Relaxed structures: R-3m GaGeTe(0001) on F-43m CdS(111)A

4 cells of GaGeTe(0001) on 4 of CdS(111)A, with [2-1-10] along [10-1]; the film is strained by +2.2% and +2.2% in the plane and −1.2% along its normal. The learned potential PET-MAD placed the film on the substrate, for up to three pairs of terminations. DFT then relaxed up to 6 Å on each side of the interface, with the rest of the substrate held and the rest of the film rigid, and the same atoms of each slab alone.

The interface (28 Cd, 16 Ga, 16 Ge, 28 S and 16 Te atoms), relaxed in r2SCAN+rVV10:
104
Lattice="8.2902 0 0 -4.1451 7.1795 0 0 0 57.6" pbc="T T F"
Cd 2.061 1.176 6.641
S 2.071 5.981 7.457
S 0.082 2.338 7.627
S 4.052 2.338 7.606
S -2.072 6.07 7.635
Cd 6.21 3.574 8.258
Cd 2.069 3.78 8.563
Cd 0.167 7.077 8.569
Cd 3.975 7.074 8.574
S 6.218 3.588 10.87
S 2.072 3.595 11.071
S 0.005 7.177 11.075
S 4.141 7.179 11.079
Cd 2.072 1.197 11.854
Cd 6.218 1.197 11.854
Cd 0 4.786 11.854
Cd 4.145 4.786 11.854
S 2.072 1.197 14.393
S 6.218 1.197 14.393
S 0 4.786 14.393
S 4.145 4.786 14.393
Cd 0 2.393 15.239
Cd 4.145 2.393 15.239
Cd -2.073 5.983 15.239
Cd 2.072 5.983 15.239
S 0 2.393 17.777
S 4.145 2.393 17.777
S -2.073 5.983 17.777
S 2.072 5.983 17.777
Cd 0 0 18.623
Cd 4.145 0 18.623
Cd -2.073 3.59 18.623
Cd 2.072 3.59 18.623
S 0 0 21.161
S 4.145 0 21.161
S -2.073 3.59 21.161
S 2.072 3.59 21.161
Cd 2.072 1.197 22.008
Cd 6.218 1.197 22.008
Cd 0 4.786 22.008
Cd 4.145 4.786 22.008
S 2.075 1.192 24.533
S 6.226 1.19 24.533
S 4.149 4.785 24.533
S 0.002 4.782 24.575
Cd 4.153 2.388 25.323
Cd 0.007 2.36 25.421
Cd -2.091 5.993 25.422
Cd 2.101 5.99 25.419
S 4.157 2.389 27.897
S 0.012 2.176 27.959
S -2.257 6.092 27.96
S 2.267 6.083 27.957
Cd -1.93 3.665 28.15
Cd 1.955 3.659 28.147
Cd 0.008 7.022 28.149
Te -4.122 7.169 31.171
Te -2.058 3.576 31.348
Te 2.099 3.578 31.348
Te 0.021 7.177 31.348
Ga 6.304 1.149 32.504
Ga 2.034 1.153 32.504
Ga 0.021 4.776 32.523
Ga 4.166 4.846 32.505
Ge 2.074 1.193 34.939
Ge 6.227 1.193 34.938
Ge 4.15 4.79 34.939
Ge 0.005 4.785 34.951
Ge 0.001 2.395 35.709
Ge 4.146 2.395 35.709
Ge -2.072 5.985 35.709
Ge 2.073 5.985 35.709
Ga 0.002 2.394 38.14
Ga 4.147 2.394 38.14
Ga -2.07 5.984 38.14
Ga 2.075 5.984 38.14
Te 0.002 0.001 39.359
Te 4.147 0.001 39.359
Te -2.07 3.59 39.359
Te 2.075 3.59 39.359
Te -0.002 2.396 42.895
Te 4.143 2.396 42.895
Te -2.075 5.986 42.895
Te 2.07 5.986 42.895
Ga -0.002 0.003 44.115
Ga 4.144 0.003 44.115
Ga -2.074 3.593 44.115
Ga 2.071 3.593 44.115
Ge 0 0.002 46.545
Ge 4.145 0.002 46.545
Ge -2.072 3.592 46.545
Ge 2.073 3.592 46.545
Ge 2.074 1.199 47.318
Ge 6.219 1.199 47.318
Ge 0.001 4.789 47.318
Ge 4.146 4.789 47.318
Ga 2.074 1.205 49.746
Ga 6.219 1.205 49.746
Ga 0.002 4.794 49.746
Ga 4.147 4.794 49.746
Te 0.002 2.402 50.956
Te 4.147 2.402 50.956
Te -2.07 5.992 50.956
Te 2.075 5.992 50.956

The strained slab of R-3m GaGeTe(0001) alone (16 Ga, 16 Ge and 16 Te atoms), relaxed in r2SCAN+rVV10:
48
Lattice="8.2902 0 0 -4.1451 7.1795 0 0 0 33.6" pbc="T T F"
Te -2.054 3.58 6.97
Te 2.093 3.581 6.971
Te -4.126 7.171 6.971
Te 0.02 7.171 6.971
Ga 2.092 1.188 8.182
Ga 6.237 1.19 8.183
Ga 0.019 4.778 8.18
Ga 4.165 4.779 8.182
Ge 2.087 1.189 10.61
Ge 6.233 1.188 10.611
Ge 0.015 4.778 10.608
Ge 4.16 4.778 10.611
Ge 0.014 2.385 11.383
Ge 4.159 2.385 11.383
Ge -2.058 5.975 11.383
Ge 2.087 5.975 11.383
Ga 0.016 2.384 13.814
Ga 4.161 2.384 13.814
Ga -2.057 5.974 13.814
Ga 2.088 5.974 13.814
Te -2.057 3.581 15.034
Te 2.088 3.581 15.034
Te -4.129 7.17 15.034
Te 0.016 7.17 15.034
Te 0.011 2.386 18.57
Te 4.157 2.386 18.57
Te -2.061 5.976 18.57
Te 2.084 5.976 18.57
Ga -2.061 3.583 19.789
Ga 2.085 3.583 19.789
Ga -4.133 7.173 19.789
Ga 0.012 7.173 19.789
Ge -2.059 3.582 22.219
Ge 2.086 3.582 22.219
Ge -4.131 7.172 22.219
Ge 0.014 7.172 22.219
Ge 2.087 1.19 22.992
Ge 6.232 1.19 22.992
Ge 0.015 4.779 22.992
Ge 4.16 4.779 22.992
Ga 2.088 1.195 25.42
Ga 6.233 1.195 25.42
Ga 0.015 4.785 25.42
Ga 4.16 4.785 25.42
Te 0.016 2.392 26.63
Te 4.161 2.392 26.63
Te -2.057 5.982 26.63
Te 2.089 5.982 26.63

The interface (28 Cd, 16 Ga, 16 Ge, 28 S and 16 Te atoms), relaxed in r2SCAN+rVV10:
104
Lattice="8.2902 0 0 -4.1451 7.1795 0 0 0 57.6" pbc="T T F"
S 4.142 2.344 6.53
S -2.031 6.013 6.533
S 2.023 6.007 6.531
Cd 4.143 0.003 7.484
Cd 2.458 3.814 7.526
Cd 5.827 3.816 7.52
Cd 4.139 6.735 7.522
S -0.002 0.014 10.013
S 4.142 0 10.049
S -2.066 3.585 10.013
S 2.059 3.585 10.016
Cd 2.086 1.189 10.855
Cd 6.199 1.188 10.854
Cd -0.005 4.804 10.855
Cd 4.142 4.788 10.874
S 2.072 1.197 13.397
S 6.218 1.197 13.397
S 0 4.786 13.397
S 4.145 4.786 13.397
Cd 0 2.393 14.243
Cd 4.145 2.393 14.243
Cd -2.073 5.983 14.243
Cd 2.072 5.983 14.243
S 0 2.393 16.781
S 4.145 2.393 16.781
S -2.073 5.983 16.781
S 2.072 5.983 16.781
Cd 0 0 17.627
Cd 4.145 0 17.627
Cd -2.073 3.59 17.627
Cd 2.072 3.59 17.627
S 0 0 20.166
S 4.145 0 20.166
S -2.073 3.59 20.166
S 2.072 3.59 20.166
Cd 2.072 1.197 21.012
Cd 6.218 1.197 21.012
Cd 0 4.786 21.012
Cd 4.145 4.786 21.012
S 2.072 1.197 23.55
S 6.218 1.197 23.55
S 0 4.786 23.55
S 4.145 4.786 23.55
Cd 0.002 2.393 24.302
Cd -2.071 5.982 24.3
Cd 2.074 5.982 24.303
Cd 4.148 2.392 24.63
S 0.002 2.389 26.805
S -2.069 5.983 26.803
S 2.081 5.985 26.806
Cd -4.137 7.178 27.15
S 4.148 2.393 27.319
Cd -1.917 3.676 27.945
Cd 1.926 3.676 27.944
Cd 0.006 7.003 27.943
S 0.006 4.785 29.296
Te 4.143 7.178 31.338
Te 4.143 0.074 31.455
Te 2.149 3.545 31.457
Te 6.154 3.552 31.455
Ga 0.004 2.39 32.596
Ga -2.079 5.986 32.597
Ga 2.073 5.979 32.595
Ga 4.154 2.388 32.763
Ge 0.02 2.379 35.046
Ge -2.054 5.971 35.047
Ge 2.093 5.971 35.045
Ge 4.166 2.38 35.147
Ge 2.097 1.181 35.835
Ge 6.242 1.181 35.835
Ge 0.024 4.771 35.835
Ge 4.17 4.771 35.835
Ga 2.097 1.179 38.266
Ga 6.242 1.179 38.266
Ga 0.025 4.769 38.266
Ga 4.17 4.769 38.266
Te -2.048 3.572 39.486
Te 2.097 3.572 39.486
Te -4.121 7.162 39.486
Te 0.024 7.162 39.486
Te 2.096 1.184 43.022
Te 6.241 1.184 43.022
Te 0.024 4.773 43.022
Te 4.169 4.773 43.022
Ga -2.048 3.576 44.241
Ga 2.097 3.576 44.241
Ga -4.121 7.166 44.241
Ga 0.024 7.166 44.241
Ge -2.048 3.574 46.671
Ge 2.097 3.574 46.671
Ge -4.121 7.164 46.671
Ge 0.024 7.164 46.671
Ge 0.026 2.377 47.444
Ge 4.171 2.377 47.444
Ge -2.047 5.967 47.444
Ge 2.098 5.967 47.444
Ga 0.03 2.38 49.872
Ga 4.175 2.38 49.872
Ga -2.042 5.969 49.872
Ga 2.103 5.969 49.872
Te 2.104 1.183 51.082
Te 6.249 1.183 51.082
Te 0.032 4.773 51.082
Te 4.177 4.773 51.082
